Relaxed surfaces of YPt4In4 (P63/mmc)

Miller indices refer to the conventional cell with roughly a = 4.5 Å, c = 19.9 Å. A slab's termination, or an adsorbate's site, needn't be the most stable one. Unless it was free, the lattice is the bulk crystal's, which may come from another functional.

A (0001) slab with H added as an adsorbate (HIn24Pt24Y6), relaxed in r2SCAN with the first 27 atoms held:
55
Lattice="0 7.9093 0 -6.8496 3.9546 0 0 0 33.6981" pbc="T T F"
In -2.283 1.318 6.387
In -4.566 5.273 6.387
In 0 5.273 6.387
Pt -4.566 2.636 7.439
Pt 0 2.636 7.439
Pt -2.283 6.591 7.439
In 0 0 8.299
In -2.283 3.955 8.299
In -4.566 7.909 8.299
Pt -2.283 1.318 9.202
Pt -4.566 5.273 9.202
Pt 0 5.273 9.202
Y -4.566 2.636 10.549
Y 0 2.636 10.549
Y -2.283 6.591 10.549
Pt -2.283 1.318 12.003
Pt -4.566 5.273 12.003
Pt 0 5.273 12.003
In 0 0 12.735
In -2.283 3.955 12.735
In -4.566 7.909 12.735
Pt -4.566 2.636 13.698
Pt 0 2.636 13.698
Pt -2.283 6.591 13.698
In -2.283 1.318 14.766
In -4.566 5.273 14.766
In 0 5.273 14.766
In -4.565 2.637 16.439
In 0 2.636 16.438
In -2.284 6.591 16.438
Pt -2.283 1.319 17.506
Pt -4.566 5.273 17.506
Pt 0 5.273 17.498
In -2.281 3.956 18.468
In -4.568 7.911 18.464
In -6.849 11.862 18.464
Pt -4.562 2.639 19.202
Pt 0 2.633 19.198
Pt -2.286 6.593 19.198
Y -4.57 5.275 20.647
Y -6.84 9.233 20.626
Y -2.283 9.224 20.647
Pt -4.565 2.637 22.012
Pt -6.842 6.613 21.996
Pt -2.26 6.587 21.996
In -2.268 3.963 22.838
In -4.584 7.922 22.868
In -6.848 11.843 22.868
Pt -4.583 5.275 23.775
Pt -2.289 9.212 23.775
Pt -0.042 5.249 23.903
In -0.021 2.559 24.783
In -4.428 2.717 24.808
In -2.36 6.612 24.783
H -6.359 9.511 25.41

A (0001) slab with H added as an adsorbate (HIn24Pt24Y6), relaxed in r2SCAN with the first 27 atoms held:
55
Lattice="0 7.9093 0 -6.8496 3.9546 0 0 0 33.6981" pbc="T T F"
In -2.283 1.318 6.387
In -4.566 5.273 6.387
In 0 5.273 6.387
Pt -4.566 2.636 7.439
Pt 0 2.636 7.439
Pt -2.283 6.591 7.439
In 0 0 8.299
In -2.283 3.955 8.299
In -4.566 7.909 8.299
Pt -2.283 1.318 9.202
Pt -4.566 5.273 9.202
Pt 0 5.273 9.202
Y -4.566 2.636 10.549
Y 0 2.636 10.549
Y -2.283 6.591 10.549
Pt -2.283 1.318 12.003
Pt -4.566 5.273 12.003
Pt 0 5.273 12.003
In 0 0 12.735
In -2.283 3.955 12.735
In -4.566 7.909 12.735
Pt -4.566 2.636 13.698
Pt 0 2.636 13.698
Pt -2.283 6.591 13.698
In -2.283 1.318 14.766
In -4.566 5.273 14.766
In 0 5.273 14.766
In -4.566 2.636 16.428
In -2.283 6.591 16.428
In 0 2.636 16.459
Pt -2.275 1.323 17.503
Pt -4.574 5.277 17.503
Pt 0 5.264 17.503
In 0 0.003 18.466
In -2.281 3.953 18.466
In -4.569 7.908 18.466
Pt -4.566 2.636 19.172
Pt -2.283 6.591 19.172
Pt 0 2.636 19.272
Y -4.566 5.272 20.655
Y 0 5.274 20.655
Y -2.284 9.227 20.655
Pt -4.566 2.636 21.943
Pt -2.283 6.591 21.943
Pt 0 2.636 22.111
In 0 0.002 22.899
In -2.281 3.953 22.899
In -4.569 7.908 22.899
Pt -4.544 5.26 23.697
Pt 0 5.299 23.697
Pt -2.305 9.215 23.697
In -4.566 2.636 24.763
In 0 2.636 24.848
In -2.283 6.591 24.763
H 0 2.636 26.562

A (0001) slab with CO added as an adsorbate (CIn24OPt24Y6), relaxed in r2SCAN with the first 27 atoms held:
56
Lattice="0 7.9093 0 -6.8496 3.9546 0 0 0 33.6981" pbc="T T F"
In -2.283 1.318 6.387
In -4.566 5.273 6.387
In 0 5.273 6.387
Pt -4.566 2.636 7.439
Pt 0 2.636 7.439
Pt -2.283 6.591 7.439
In 0 0 8.299
In -2.283 3.955 8.299
In -4.566 7.909 8.299
Pt -2.283 1.318 9.202
Pt -4.566 5.273 9.202
Pt 0 5.273 9.202
Y -4.566 2.636 10.549
Y 0 2.636 10.549
Y -2.283 6.591 10.549
Pt -2.283 1.318 12.003
Pt -4.566 5.273 12.003
Pt 0 5.273 12.003
In 0 0 12.735
In -2.283 3.955 12.735
In -4.566 7.909 12.735
Pt -4.566 2.636 13.698
Pt 0 2.636 13.698
Pt -2.283 6.591 13.698
In -2.283 1.318 14.766
In -4.566 5.273 14.766
In 0 5.273 14.766
In -4.567 2.637 16.438
In -6.849 6.592 16.438
In -2.283 6.591 16.438
Pt -2.283 1.319 17.501
Pt -4.566 5.273 17.508
Pt 0 5.274 17.508
In -0.002 0.002 18.459
In -2.283 3.953 18.459
In -4.564 7.911 18.459
Pt -4.568 2.639 19.204
Pt -6.847 6.593 19.204
Pt -2.283 6.589 19.204
Y -2.282 1.32 20.612
Y -4.565 5.274 20.624
Y 0 5.274 20.624
Pt -4.55 2.629 22.026
Pt -0.015 2.629 22.026
Pt -2.282 6.611 22.025
In -0.043 0.027 22.803
In -2.282 3.905 22.804
In -4.521 7.936 22.802
Pt -4.565 5.274 23.748
Pt 0.001 5.274 23.748
Pt -2.283 1.318 23.999
In -4.821 2.785 24.807
In -2.282 6.301 24.806
In -6.592 6.74 24.808
C -2.281 1.323 25.869
O -2.28 1.325 27.023
